Relaxed structures from a DFT study of these cases:
- W on Ga's site with added H near the interface of amorphous HfO2 on amorphous InGa3Zn2O8
- W on Ga's site near the interface of amorphous HfO2 on amorphous InGa3Zn2O8

They can include metastable forms and reference structures, such as a clean host or a free molecule. Learned potentials proposed many of the starting structures, and made any amorphous part.

A periodic cell (Ga29Hf40In10O160WZn20, charge +2, net moment 1 μB), relaxed in r2SCAN:
260
Lattice="11 0 0 0 11 0 0 0 25.96" pbc="T T T"
Ga 0.857 4.879 0.162
O 0.614 1.398 0.451
Ga 1.808 9.379 0.521
O 4.313 10.959 0.639
O 4.512 5.736 0.721
O 0.514 8.091 0.816
Zn 4.812 1.85 0.937
O 10.265 5.828 0.937
O 3.425 8.455 0.884
In 9.712 2.441 1.046
O 7.704 9.968 1.29
O 1.822 5.58 1.636
Zn 7.292 0.841 1.685
O 7.209 5.841 1.665
Zn 7.114 7.952 1.696
In 9.811 9.845 1.765
O 1.063 10.387 1.913
Zn 5.742 4.551 1.979
O 3.211 1.984 2.129
O 6.239 2.599 2.087
Ga 4.53 9.764 2.069
Ga 1.436 1.313 2.156
O 9.076 7.801 2.239
Ga 0.466 6.81 2.262
O 9.352 0.874 2.433
Zn 2.694 3.859 2.364
In 3.447 6.808 2.385
O 0.796 3.133 2.49
O 8.89 3.668 2.531
Ga 8.921 5.535 2.482
O 5.297 8.079 2.749
O 5.782 0.054 2.97
O 4.207 4.802 3.247
O 1.659 7.865 3.186
O 10.59 5.777 3.55
O 3.368 10.13 3.471
Zn 7.521 2.811 3.587
Zn 4.067 0.997 3.678
Ga 1.497 9.684 3.689
O 10.301 9.673 3.945
O 1.185 0.735 4.049
Ga 0.352 4.146 3.985
O 8.143 6.068 4.193
In 10.084 0.807 4.448
In 9.047 7.973 4.356
Ga 6.747 10.614 4.442
O 3.602 6.962 4.626
Ga 5.468 7.828 4.602
O 7.09 8.845 4.704
O 8.014 0.957 4.912
O 1.909 4.633 4.941
O 10.364 2.932 4.995
Ga 3.752 5.106 5.034
O 6.54 3.525 5.053
O 3.637 1.951 5.241
Ga 7.23 5.147 5.431
O 5.778 6.269 5.601
O 1.639 9.355 5.579
Ga 2.775 8.002 5.9
O 5.855 0.21 5.952
In 1.9 1.148 6.016
Zn 4.988 2.874 6.16
O 9.793 7.849 6.268
O 4.579 8.631 6.268
O 10.807 0.308 6.556
Zn 10.991 9.292 6.605
Ga 7.418 1.101 6.719
Ga 10.466 3.26 6.786
O 3.884 4.523 6.883
Zn 1.764 5.066 6.881
Ga 4.703 10.318 7.026
O 10.83 5.025 7.086
O 8.077 5.178 7.093
Ga 9.543 6.332 7.213
O 1.17 2.685 7.306
Zn 5.697 7.197 7.275
O 2.166 7.04 7.355
O 3.014 10.944 7.404
O 6.269 2.327 7.524
O 9.076 2.265 7.533
O 8.226 10.751 7.809
Ga 9.886 0.573 8.179
O 7.194 7.694 8.337
In 7.679 3.632 8.525
O 5.601 10.334 8.619
O 0.355 9.725 8.652
O 4.662 6.525 8.78
Ga 4.261 4.609 8.897
O 9.9 7.016 8.901
Ga 7.306 9.453 8.856
Ga 2.145 10.266 8.875
Zn 5.455 1.415 9.145
Zn 1.812 2.602 9.056
Ga 2.903 7.146 9.062
O 3.853 2.822 9.206
O 9.431 4.439 9.664
O 2.533 5.455 9.74
O 3.164 8.912 9.664
O 6.191 4.606 9.754
O 2.008 0.724 9.95
O 7.175 2.06 9.946
O 10 0.903 10.009
In 6.388 6.731 10.127
Ga 10.574 8.975 10.153
O 8.791 9.393 10.246
W 9.88 5.998 10.424
O 6.352 8.907 10.584
Ga 4.67 9.788 10.682
O 4.835 0.607 10.8
O 1.28 3.108 10.844
O 0.356 7.407 10.77
Ga 8.412 1.152 10.946
Zn 0.622 0.552 11.219
O 8.365 6.494 11.162
In 3.377 1.966 11.261
Zn 6.935 3.481 11.395
Ga 1.998 4.799 11.488
O 10.968 5.19 11.745
O 3.654 3.977 11.792
Ga 7.753 9.267 11.796
O 5.28 6.615 11.872
O 0.236 9.658 11.888
O 8.53 2.574 12.095
In 10.474 3.127 12.197
O 7.647 0.065 12.282
O 4.35 9.234 12.388
Ga 4.84 5.051 12.599
Ga 0.99 7.971 12.567
O 2.061 6.323 12.804
O 2.771 0.876 12.922
O 10.982 1.234 12.903
O 6.249 3.981 13.065
Zn 5.651 8.024 13.195
O 7.58 8.272 13.253
O 1.323 3.67 13.429
O 10.506 7.339 13.505
Zn 10.408 10.415 13.521
Zn 3.369 10.152 13.657
O 9.785 4.148 13.96
Hf 0.257 5.488 14.014
O 2.015 8.562 14.107
Hf 1.622 1.868 14.215
Hf 7.315 0.779 14.267
O 4.327 5.282 14.405
Zn 8.891 7.556 14.533
O 8.912 10.645 14.749
O 5.67 1.993 14.833
Hf 3.176 6.95 14.766
O 4.923 7.957 14.978
Hf 5.708 3.998 15.13
O 0.549 10.804 15.085
O 6.115 10.573 15.307
O 8.439 2.116 15.351
O 1.693 5.658 15.431
O 3.25 10.562 15.531
O 3.049 2.433 15.562
O 7.312 5.037 15.657
O 10.091 5.92 15.729
O 0.405 2.18 15.816
Hf 9.125 4.079 15.902
Hf 9.939 0.84 16.131
O 7.956 7.904 16.133
Hf 4.544 0.932 16.221
Hf 1.521 9.446 16.228
Hf 6.15 8.824 16.489
O 2.721 7.696 16.634
O 10.993 8.089 16.742
O 5.372 3.972 17.103
O 10.968 4.095 17.131
Hf 1.819 2.987 17.223
Hf 0.687 6.19 17.16
O 10.139 10.37 17.504
O 5.959 1.213 17.635
O 5.481 7.184 17.595
O 8.423 4.251 17.802
Hf 9.133 8.479 17.765
O 3.488 1.844 17.933
O 9.519 1.828 17.889
Hf 6.842 5.599 17.868
O 7.48 9.676 17.921
O 4.901 9.751 17.889
O 2.126 10.104 17.94
O 2.194 4.819 18.062
Hf 3.677 8.082 18.482
O 1.036 1.777 18.619
O 8.241 6.841 18.689
Hf 5.27 2.832 18.85
Hf 10.063 3.637 18.965
O 10.752 5.757 18.956
O 1.658 7.503 19.007
Hf 6.428 10.957 19.241
Hf 10.092 0.417 19.266
Hf 2.682 0.488 19.378
O 6.108 4.736 19.496
O 10.136 8.437 19.553
O 3.846 6.454 19.701
O 6.927 2.089 19.808
O 4.642 0.943 20.017
Hf 1.791 5.615 19.973
O 3.271 9.428 20.105
O 8.372 10.81 20.112
O 0.777 10.789 20.226
O 8.879 4.537 20.331
O 4.16 3.453 20.45
O 0.738 3.896 20.365
O 9.87 2.071 20.472
Hf 9.467 6.511 20.489
Hf 0.958 8.771 20.538
O 6.135 9.748 20.914
O 2.37 1.592 21.165
Hf 4.745 5.33 21.223
Hf 7.586 3.281 21.288
O 0.413 6.792 21.297
O 8.039 7.69 21.316
Hf 0.565 2.269 21.555
O 2.667 5.603 21.784
Hf 8.096 9.636 21.799
Hf 4.379 9.054 21.881
O 10.264 9.45 21.932
Hf 4.212 2.025 22.023
O 6.642 4.921 22.026
O 5.283 7.191 22.036
O 2.283 8.453 22.153
O 6.226 2.156 22.503
O 9.145 5.765 22.53
O 4.243 10.976 22.526
O 8.716 2.81 22.907
O 4.245 3.983 22.911
Hf 7.232 6.708 22.968
O 0.524 3.468 23.147
Hf 1.634 6.785 23.1
O 0.416 0.948 23.257
O 7.136 8.756 23.451
O 8.666 10.77 23.465
Hf 10.654 10.157 23.733
Hf 9.698 4.348 23.83
O 3.186 1.742 24.034
O 0.346 8.226 23.988
O 4.231 8.93 24.017
Hf 7.117 2.22 24.39
O 3.09 6.349 24.426
O 0.295 5.804 24.504
O 5.784 5.964 24.464
Hf 3.931 10.874 24.552
O 6.072 0.343 24.678
Hf 1.286 2.161 24.698
Hf 4.14 4.484 24.796
O 8.413 6.727 24.769
O 8.072 3.953 25.03
O 1.904 10.376 24.956
Hf 7.491 9.975 25.122
Hf 4.631 7.465 25.339
O 5.451 3.028 25.396
Hf 10.176 7.376 25.397
O 10.687 3.505 25.518
O 2.342 3.812 25.546
O 9.607 9.451 25.484
O 8.224 1.285 25.849
Zn 7.226 5.495 25.765
O 6.267 8.422 25.927

A periodic cell (Ga29Hf40In10O160WZn20, charge +4, net moment 1 μB), relaxed in r2SCAN:
260
Lattice="11 0 0 0 11 0 0 0 25.96" pbc="T T T"
O 6.343 8.397 0.029
Ga 0.88 4.883 0.152
O 0.631 1.448 0.526
Ga 1.821 9.379 0.568
O 4.392 10.959 0.644
Zn 4.793 1.881 0.927
O 4.527 5.742 0.851
O 0.467 8.133 0.869
O 3.443 8.462 0.939
In 9.693 2.395 1.036
O 10.263 5.848 0.957
O 7.637 9.973 1.278
O 1.837 5.596 1.614
Zn 7.218 0.851 1.713
O 7.199 5.807 1.687
Zn 7.115 7.885 1.76
In 9.849 9.773 1.813
O 1.079 10.392 1.953
O 3.222 1.994 2.135
O 6.206 2.632 2.121
Zn 5.657 4.57 2.114
Ga 4.538 9.791 2.11
Ga 1.447 1.33 2.229
Ga 0.51 6.799 2.258
O 8.995 7.839 2.288
O 9.316 0.783 2.443
Zn 2.687 3.871 2.388
O 8.933 3.632 2.537
Ga 8.929 5.509 2.48
In 3.469 6.809 2.533
O 0.857 3.174 2.682
O 5.3 8.102 2.836
O 5.825 0.079 3.023
O 1.693 7.856 3.21
O 3.991 4.829 3.483
O 3.378 10.191 3.489
Zn 7.557 2.805 3.613
O 10.583 5.836 3.562
Zn 4.088 1.057 3.724
Ga 1.522 9.67 3.728
O 10.357 9.565 3.996
O 1.147 0.727 4.077
Ga 0.305 4.204 4.121
O 8.145 6.049 4.165
In 10.071 0.768 4.488
In 9.164 7.847 4.484
Ga 6.8 10.642 4.514
Ga 5.568 7.884 4.683
O 7.215 8.882 4.695
O 3.565 6.996 4.838
O 8.024 1.038 4.912
O 6.516 3.552 4.996
O 10.317 3.004 5.12
O 3.555 2.003 5.269
Ga 3.408 5.166 5.305
O 1.523 4.938 5.414
Ga 7.231 5.148 5.435
O 5.894 6.373 5.639
O 1.728 9.453 5.64
O 5.898 0.272 6
In 1.909 0.984 6.053
Zn 4.997 2.916 6.123
Ga 2.895 8.139 6.101
O 4.69 8.73 6.326
O 10.116 7.468 6.43
O 10.706 0.144 6.47
Zn 0.062 9.204 6.676
Ga 7.472 1.199 6.765
Ga 10.482 3.224 6.916
O 4.084 4.527 6.929
Zn 0.728 6.101 6.866
O 8.119 5.114 7.04
Ga 4.825 10.375 7.158
Zn 5.69 7.181 7.335
O 3.147 0.043 7.516
O 0.916 2.197 7.482
O 6.263 2.391 7.545
O 9.013 2.268 7.574
O 2.151 7.297 7.578
O 8.289 10.771 7.733
Ga 8.914 6.685 7.802
O 7.469 7.855 7.771
O 10.648 4.756 7.934
Ga 9.949 0.584 8.133
In 7.646 3.716 8.613
O 0.497 9.787 8.642
Ga 7.49 9.41 8.73
O 5.81 10.375 8.707
O 4.742 6.649 8.846
Ga 4.196 4.666 8.871
Zn 1.854 2.706 9.007
Ga 2.251 10.371 8.989
Zn 5.441 1.532 9.13
O 10.464 6.902 9.068
O 3.76 2.837 9.287
Ga 2.869 7.31 9.397
O 8.356 5.756 9.513
O 3.5 9.13 9.56
O 5.944 4.424 9.793
O 2.845 5.529 9.945
O 9.901 0.828 9.961
O 7.209 2.029 9.963
W 10.301 5.125 9.951
Ga 10.826 8.587 9.957
O 8.984 9.013 9.955
O 1.951 0.859 10.059
O 0.831 3.973 10.169
In 6.368 6.457 10.246
O 6.511 8.608 10.379
O 9.226 3.733 10.535
O 1.443 7.876 10.627
Ga 4.965 9.796 10.593
O 5.001 0.655 10.826
Ga 8.336 0.959 10.926
Zn 0.448 0.367 11.111
In 3.434 1.819 11.327
Zn 6.694 3.212 11.415
Ga 1.982 4.819 11.513
O 10.688 5.813 11.521
Ga 8.023 8.84 11.532
O 10.975 9.538 11.826
O 5.154 6.493 11.928
O 3.438 3.773 12.01
O 7.952 10.574 12.11
O 4.718 9.415 12.382
O 7.987 1.999 12.511
Ga 1.107 8.07 12.489
In 9.801 3.075 12.566
O 10.729 1.207 12.676
Ga 4.688 4.928 12.672
O 2.039 6.246 12.815
O 2.555 0.862 12.929
O 7.702 7.693 12.871
O 0.881 3.728 12.964
O 6.136 3.876 13.052
Zn 5.758 7.956 13.135
Zn 9.898 10.442 13.18
O 10.655 7.471 13.575
Zn 3.451 10.184 13.553
O 9.349 4.65 13.77
Hf 0.204 5.577 13.903
O 2.15 8.612 13.979
Hf 1.272 1.862 14.122
Hf 7.141 0.895 14.155
Zn 8.862 7.302 14.411
O 4.33 5.193 14.504
Hf 3.195 6.931 14.73
O 8.751 10.757 14.68
O 5.386 1.877 14.866
O 5 7.872 14.909
O 10.496 2.534 15.056
O 0.526 0.153 15.195
Hf 5.756 3.9 15.17
O 1.665 5.674 15.332
O 6.104 10.475 15.263
O 7.994 2.199 15.386
O 3.189 10.557 15.446
O 2.408 2.626 15.517
O 7.282 5.056 15.694
O 10.154 5.86 15.739
Hf 9.173 4.048 15.839
Hf 9.733 0.9 16.022
O 8.051 7.94 16.009
Hf 1.486 9.562 16.154
Hf 4.664 0.59 16.333
Hf 6.214 8.732 16.408
O 2.7 7.708 16.567
O 0.037 8.105 16.698
O 5.369 3.947 17.129
O 0.12 3.954 17.09
Hf 0.77 6.227 17.092
Hf 1.978 3.095 17.363
O 10.115 10.386 17.402
O 5.511 7.181 17.589
O 6.098 1.173 17.666
O 8.516 4.273 17.733
Hf 9.175 8.472 17.706
O 4.857 9.793 17.657
O 3.581 1.784 17.848
O 9.529 1.854 17.816
Hf 6.875 5.565 17.831
O 7.471 9.603 17.921
O 2.158 10.065 17.889
O 2.321 4.966 18.035
Hf 3.681 8.094 18.416
O 1.078 1.68 18.524
O 8.277 6.828 18.632
Hf 5.347 2.782 18.843
Hf 10.12 3.626 18.906
O 10.812 5.737 18.888
O 1.696 7.53 18.997
Hf 10.205 0.429 19.156
Hf 2.73 0.449 19.341
Hf 6.563 10.963 19.265
O 6.197 4.678 19.5
O 10.167 8.421 19.519
O 3.891 6.486 19.701
O 7.006 2.058 19.838
O 4.696 0.93 19.994
Hf 1.829 5.646 19.959
O 3.379 9.429 20.052
O 8.491 10.787 20.08
O 0.833 10.749 20.181
O 0.854 3.857 20.267
O 8.938 4.521 20.285
O 9.962 2.061 20.41
O 4.194 3.44 20.416
Hf 9.493 6.498 20.426
Hf 0.963 8.758 20.529
O 6.212 9.759 20.933
O 2.393 1.568 21.122
Hf 4.769 5.328 21.188
Hf 7.621 3.317 21.27
O 0.433 6.775 21.285
O 8.089 7.676 21.31
Hf 0.605 2.285 21.544
O 2.701 5.613 21.781
Hf 8.172 9.625 21.776
Hf 4.426 9.04 21.862
O 10.323 9.435 21.945
Hf 4.228 2.002 21.994
O 6.645 4.92 22.039
O 5.328 7.182 22.041
O 2.329 8.447 22.129
O 6.235 2.169 22.491
O 9.158 5.724 22.491
O 4.25 10.952 22.524
O 8.726 2.815 22.897
O 4.242 3.964 22.894
Hf 7.265 6.689 22.953
O 0.53 3.47 23.148
Hf 1.67 6.79 23.095
O 0.449 0.945 23.264
O 7.211 8.729 23.463
O 8.704 10.777 23.46
Hf 10.695 10.153 23.744
Hf 9.7 4.354 23.841
O 3.191 1.726 24.032
O 0.391 8.227 24.018
O 4.297 8.908 24.052
Hf 7.11 2.194 24.354
O 0.319 5.808 24.508
O 5.785 5.953 24.52
O 3.116 6.359 24.465
O 6.09 0.325 24.625
Hf 3.948 10.859 24.554
Hf 1.301 2.16 24.717
Hf 4.163 4.468 24.762
O 8.457 6.613 24.757
O 1.919 10.381 25.001
O 8.095 3.879 25.069
Hf 7.514 9.973 25.074
O 5.461 3.009 25.37
Hf 4.628 7.445 25.405
Hf 10.183 7.364 25.396
O 10.698 3.507 25.54
O 2.363 3.813 25.532
O 9.595 9.439 25.498
Zn 7.228 5.421 25.789
O 8.167 1.224 25.914

A periodic cell (Ga29Hf40In10O160WZn20, charge +2, net moment 1 μB), relaxed in r2SCAN:
260
Lattice="11 0 0 0 11 0 0 0 25.96" pbc="T T T"
Ga 0.886 4.896 0.158
O 0.632 1.458 0.516
Ga 1.821 9.376 0.562
O 4.376 10.96 0.645
O 4.505 5.731 0.831
O 0.594 8.023 0.769
Zn 4.801 1.871 0.943
O 10.258 5.829 0.938
O 3.451 8.467 0.943
In 9.673 2.432 1.03
O 7.684 9.958 1.317
O 1.816 5.584 1.649
Zn 7.249 0.828 1.722
O 7.184 5.834 1.677
Zn 7.13 7.946 1.765
In 9.778 9.839 1.84
O 1.001 10.366 1.928
O 3.196 1.99 2.126
O 6.192 2.646 2.117
Zn 5.655 4.585 2.096
Ga 4.527 9.789 2.113
Ga 1.413 1.332 2.225
Ga 0.453 6.814 2.25
O 9.117 7.815 2.276
Zn 2.675 3.866 2.397
O 9.34 0.876 2.478
O 8.913 3.668 2.535
Ga 8.906 5.542 2.467
In 3.428 6.823 2.522
O 0.838 3.172 2.69
O 5.279 8.103 2.836
O 5.778 0.076 3.042
O 1.629 7.864 3.222
O 3.975 4.848 3.478
O 3.317 10.188 3.453
Zn 7.54 2.812 3.595
O 10.554 5.83 3.569
Zn 4.053 1.042 3.713
Ga 1.463 9.682 3.719
O 10.318 9.62 4.026
O 1.129 0.734 4.066
Ga 0.281 4.211 4.118
O 8.098 6.108 4.135
In 10.055 0.818 4.513
In 9.175 7.865 4.474
Ga 6.773 10.649 4.517
Ga 5.561 7.894 4.671
O 7.208 8.891 4.684
O 3.544 7.024 4.821
O 7.997 1.044 4.928
O 6.494 3.576 4.974
O 10.292 3.027 5.136
O 3.541 1.995 5.257
Ga 3.385 5.192 5.288
O 1.505 4.957 5.405
Ga 7.207 5.178 5.394
O 1.701 9.492 5.633
O 5.871 6.396 5.65
O 5.886 0.255 6.023
In 1.893 0.99 6.053
Zn 4.979 2.923 6.095
Ga 2.879 8.181 6.072
O 4.673 8.756 6.32
O 10.105 7.498 6.43
O 10.695 0.173 6.498
Zn 0.046 9.23 6.699
Ga 7.452 1.176 6.779
Ga 10.463 3.261 6.935
O 4.07 4.539 6.894
Zn 0.717 6.127 6.859
O 8.14 5.12 6.965
Ga 4.809 10.385 7.201
Zn 5.677 7.231 7.336
O 0.919 2.245 7.447
O 3.123 0.053 7.522
O 6.232 2.378 7.526
O 2.112 7.356 7.542
O 8.997 2.286 7.589
O 8.288 10.767 7.749
Ga 8.935 6.665 7.803
O 7.472 7.841 7.818
O 10.628 4.815 7.932
Ga 9.926 0.601 8.165
In 7.563 3.759 8.521
O 0.456 9.81 8.679
O 5.829 10.373 8.724
Ga 4.134 4.677 8.829
O 4.677 6.693 8.82
Ga 7.497 9.406 8.77
Zn 1.794 2.697 9.03
Ga 2.23 10.382 9.004
O 10.417 6.924 9.129
Zn 5.427 1.628 9.181
O 3.717 2.845 9.251
Ga 2.849 7.342 9.348
O 8.303 5.707 9.45
O 3.512 9.154 9.506
O 5.879 4.472 9.688
O 2.71 5.534 9.809
O 9.837 0.875 9.998
O 7.205 2.139 9.98
W 10.247 5.079 9.966
Ga 10.805 8.57 9.994
O 8.972 9.108 10.039
O 1.912 0.849 10.083
O 0.741 3.788 10.24
In 6.343 6.478 10.178
O 6.504 8.598 10.396
O 1.488 7.945 10.619
Ga 4.963 9.814 10.58
O 4.929 0.667 10.79
O 9.07 3.922 10.838
Ga 8.25 0.98 10.946
Zn 0.382 0.326 11.089
In 3.396 1.871 11.313
Zn 7.038 3.44 11.45
Ga 1.882 4.894 11.419
O 0.059 5.731 11.537
Ga 7.98 8.939 11.599
O 3.37 3.852 11.914
O 5.195 6.471 11.905
O 10.987 9.511 11.875
O 7.585 10.662 12.069
O 4.669 9.372 12.351
O 8.094 2.014 12.544
Ga 1.16 8.027 12.487
In 9.953 3.015 12.556
Ga 4.662 4.91 12.619
O 10.837 1.157 12.717
O 2.16 6.288 12.864
O 7.718 7.775 12.931
O 2.646 0.899 12.969
O 6.129 3.878 13.006
O 0.963 3.64 13.147
Zn 5.75 7.941 13.11
Zn 3.467 10.187 13.548
Zn 10.294 10.363 13.472
O 10.691 7.456 13.588
O 9.431 4.567 13.787
Hf 0.25 5.547 13.888
O 2.154 8.624 14.019
Hf 7.179 0.814 14.064
Hf 1.339 1.842 14.168
Zn 8.913 7.342 14.428
O 4.348 5.161 14.476
O 8.769 10.692 14.613
Hf 3.215 6.89 14.71
O 5.431 1.852 14.82
O 5.009 7.855 14.896
Hf 5.784 3.871 15.117
O 0.463 10.992 15.125
O 10.559 2.433 15.164
O 6.113 10.453 15.248
O 1.688 5.65 15.342
O 8.034 2.124 15.366
O 3.188 10.595 15.445
O 2.482 2.578 15.579
O 7.314 5.009 15.655
O 10.175 5.839 15.729
Hf 9.214 4.003 15.822
Hf 9.673 0.861 16.035
O 8.054 7.915 16.027
Hf 1.537 9.498 16.135
Hf 4.695 0.605 16.303
Hf 6.209 8.716 16.401
O 2.707 7.687 16.567
O 0.033 8.098 16.707
O 5.399 3.907 17.091
O 0.138 3.951 17.1
Hf 0.768 6.211 17.085
Hf 1.992 3.082 17.395
O 10.062 10.373 17.433
O 5.511 7.156 17.572
O 4.848 9.771 17.626
O 6.111 1.149 17.667
O 8.533 4.263 17.71
Hf 9.166 8.456 17.722
O 9.526 1.842 17.832
Hf 6.885 5.544 17.794
O 3.6 1.774 17.875
O 7.453 9.578 17.938
O 2.168 10.05 17.881
O 2.332 4.964 18.039
Hf 3.685 8.089 18.412
O 1.082 1.656 18.523
O 8.269 6.806 18.634
Hf 5.364 2.775 18.833
Hf 10.119 3.615 18.902
O 10.812 5.731 18.885
O 1.699 7.532 19.002
Hf 10.213 0.422 19.169
Hf 2.75 0.426 19.34
Hf 6.576 10.957 19.284
O 6.181 4.686 19.459
O 10.161 8.401 19.528
O 3.893 6.484 19.7
O 7.023 2.059 19.833
O 4.719 0.916 20.001
Hf 1.829 5.649 19.955
O 3.41 9.426 20.046
O 8.497 10.786 20.093
O 0.866 3.848 20.246
O 0.85 10.73 20.174
O 8.927 4.502 20.265
O 9.973 2.056 20.426
O 4.214 3.428 20.411
Hf 9.486 6.48 20.424
Hf 0.95 8.745 20.537
O 6.223 9.755 20.952
O 2.405 1.564 21.113
Hf 4.775 5.318 21.178
Hf 7.638 3.295 21.291
O 0.43 6.759 21.281
O 8.094 7.671 21.307
Hf 0.62 2.293 21.55
O 2.703 5.598 21.77
Hf 8.177 9.618 21.805
Hf 4.428 9.03 21.87
O 10.325 9.448 21.937
Hf 4.245 1.996 21.997
O 6.652 4.909 22.013
O 5.335 7.175 22.036
O 2.334 8.432 22.111
O 6.251 2.147 22.489
O 9.158 5.702 22.454
O 4.255 10.948 22.523
O 8.736 2.82 22.919
O 4.253 3.957 22.886
Hf 7.272 6.681 22.951
O 0.53 3.482 23.144
Hf 1.676 6.775 23.096
O 0.457 0.949 23.258
O 7.256 8.706 23.481
O 8.713 10.765 23.48
Hf 10.695 10.158 23.748
Hf 9.684 4.385 23.868
O 3.192 1.722 24.026
O 0.373 8.219 23.974
O 4.277 8.904 24.041
Hf 7.128 2.181 24.378
O 3.123 6.343 24.438
O 0.329 5.805 24.498
O 5.788 5.935 24.501
O 6.096 0.303 24.643
Hf 3.954 10.855 24.556
Hf 1.301 2.171 24.716
O 8.501 6.535 24.721
Hf 4.172 4.466 24.761
O 1.918 10.378 24.994
O 8.087 3.879 25.084
Hf 7.515 9.955 25.145
O 5.458 2.994 25.367
Hf 4.644 7.445 25.41
Hf 10.199 7.375 25.392
O 10.705 3.515 25.535
O 2.364 3.82 25.529
O 9.623 9.422 25.505
Zn 7.221 5.435 25.792
O 8.202 1.239 25.883
O 6.325 8.361 25.938
